Relaxed structures: Pnnm Zr2Se(100) on P21/m ZrSe3(001)

1 cell of Zr2Se(100) on 3 of ZrSe3(001), with [001] along [010]; the film is strained by +4.0% and +2.8% in the plane and −2.5% along its normal. The learned potential PET-MAD placed the film on the substrate, for up to three pairs of terminations. DFT then relaxed up to 6 Å on each side of the interface, with the rest of the substrate held and the rest of the film rigid, and the same atoms of each slab alone.

The interface (66 Se and 42 Zr atoms), relaxed in r2SCAN+rVV10:
108
Lattice="3.761 0 0 0 16.253 0 0 0 53.76" pbc="T T F"
Se 0.933 2.155 7.403
Se 0.942 5.232 7.379
Se 0.933 7.573 7.403
Se 0.942 10.65 7.379
Se 0.933 12.99 7.403
Se 0.942 16.068 7.379
Zr 2.818 0.978 9.024
Zr 2.818 6.396 9.024
Zr 2.818 11.813 9.024
Se 2.821 3.69 10.011
Se 2.821 9.107 10.011
Se 2.821 14.525 10.011
Se 0.939 0.977 11.006
Se 0.939 6.395 11.006
Se 0.939 11.813 11.006
Zr 0.94 3.688 11.992
Zr 0.94 9.106 11.992
Zr 0.94 14.524 11.992
Se 2.821 2.49 13.597
Se 2.821 7.908 13.597
Se 2.821 13.325 13.597
Se 2.821 4.844 13.654
Se 2.821 10.261 13.654
Se 2.821 15.679 13.654
Se 0.94 1.056 16.834
Se 0.94 6.474 16.834
Se 0.94 11.892 16.834
Se 0.94 3.41 16.891
Se 0.94 8.828 16.891
Se 0.94 14.245 16.891
Zr 2.821 2.211 18.495
Zr 2.821 7.629 18.495
Zr 2.821 13.047 18.495
Se 2.821 4.924 19.468
Se 2.821 10.342 19.468
Se 2.821 15.76 19.468
Se 0.94 2.209 20.484
Se 0.94 7.627 20.484
Se 0.94 13.045 20.484
Zr 0.94 4.922 21.456
Zr 0.94 10.34 21.456
Zr 0.94 15.758 21.456
Se 2.821 0.66 23.118
Se 2.821 3.724 23.061
Se 2.821 6.078 23.118
Se 2.821 9.141 23.061
Se 2.821 11.495 23.118
Se 2.821 14.559 23.061
Se 0.94 2.29 26.298
Se 0.94 7.708 26.298
Se 0.94 13.125 26.298
Se 0.94 4.644 26.355
Se 0.94 10.062 26.355
Se 0.94 15.479 26.355
Zr 2.821 3.445 27.959
Zr 2.821 8.863 27.959
Zr 2.821 14.281 27.959
Se 2.822 0.759 28.843
Se 2.821 6.16 28.978
Se 2.822 11.471 29.009
Se 0.941 14.279 29.88
Se 0.941 3.525 30.004
Se 0.941 8.748 30.023
Zr 0.941 0.705 30.81
Zr 0.942 6.16 30.952
Zr 0.942 11.371 31.043
Se 2.823 12.959 32.105
Se 2.822 1.974 32.249
Se 2.822 15.829 32.478
Se 2.824 9.932 32.725
Se 0.945 7.171 33.614
Se 2.826 4.45 34.346
Zr 2.825 11.851 34.526
Se 0.944 13.862 34.458
Se 0.944 1.212 35.077
Zr 2.825 8.466 35.137
Zr 2.825 15.483 35.566
Zr 0.945 5.579 35.87
Se 0.945 10.378 36.056
Zr 2.825 2.757 36.313
Zr 0.945 13.172 36.977
Zr 0.945 0.48 37.718
Se 0.945 3.503 38.145
Zr 0.945 8.174 38.051
Zr 2.826 10.867 38.064
Zr 2.825 5.615 38.631
Zr 2.826 14.517 39.141
Se 0.946 12.454 39.531
Zr 2.826 1.976 39.709
Se 2.825 8.077 40.227
Se 0.944 16.213 40.344
Zr 0.947 10.098 40.856
Se 2.821 4.333 41.112
Zr 0.94 6.416 41.503
Zr 0.947 13.693 41.927
Zr 0.942 2.717 42.406
Se 2.826 11.571 42.418
Zr 2.825 16.239 42.372
Zr 2.825 8.635 42.949
Zr 2.821 5.114 43.7
Zr 0.944 10.8 44.271
Zr 2.823 13.71 44.337
Se 2.821 2.111 44.443
Zr 0.941 16.214 44.724
Zr 0.942 7.275 45.148
Zr 0.941 3.826 45.585
Se 2.824 9.316 45.668
Se 2.822 5.65 46.451

The strained slab of Pnnm Zr2Se(100) alone (12 Se and 24 Zr atoms), relaxed in r2SCAN+rVV10:
36
Lattice="3.761 0 0 0 16.253 0 0 0 25.6" pbc="T T F"
Se 0.949 13.764 6.606
Se 0.949 1.17 7.37
Zr 2.83 11.932 7.5
Zr 2.83 15.396 7.944
Zr 2.829 8.064 8.31
Zr 2.83 2.696 8.739
Zr 0.949 5.575 8.702
Se 0.949 10.261 8.714
Zr 0.949 13.223 9.381
Zr 0.95 0.514 10.123
Se 0.949 3.412 10.65
Zr 0.949 8.103 10.694
Zr 2.83 10.848 10.705
Zr 2.828 5.558 11.137
Zr 2.83 14.534 11.597
Se 0.95 12.477 11.994
Zr 2.83 1.973 12.218
Se 2.829 8.073 12.736
Se 0.949 16.209 12.853
Zr 0.951 10.094 13.365
Se 2.825 4.329 13.62
Zr 0.944 6.412 14.012
Zr 0.951 13.689 14.435
Zr 0.946 2.713 14.915
Se 2.83 11.567 14.927
Zr 2.829 16.235 14.88
Zr 2.829 8.631 15.457
Zr 2.825 5.11 16.208
Zr 0.948 10.796 16.78
Zr 2.827 13.706 16.846
Se 2.825 2.107 16.952
Zr 0.945 16.21 17.232
Zr 0.946 7.271 17.657
Zr 0.945 3.822 18.093
Se 2.828 9.312 18.177
Se 2.826 5.646 18.96
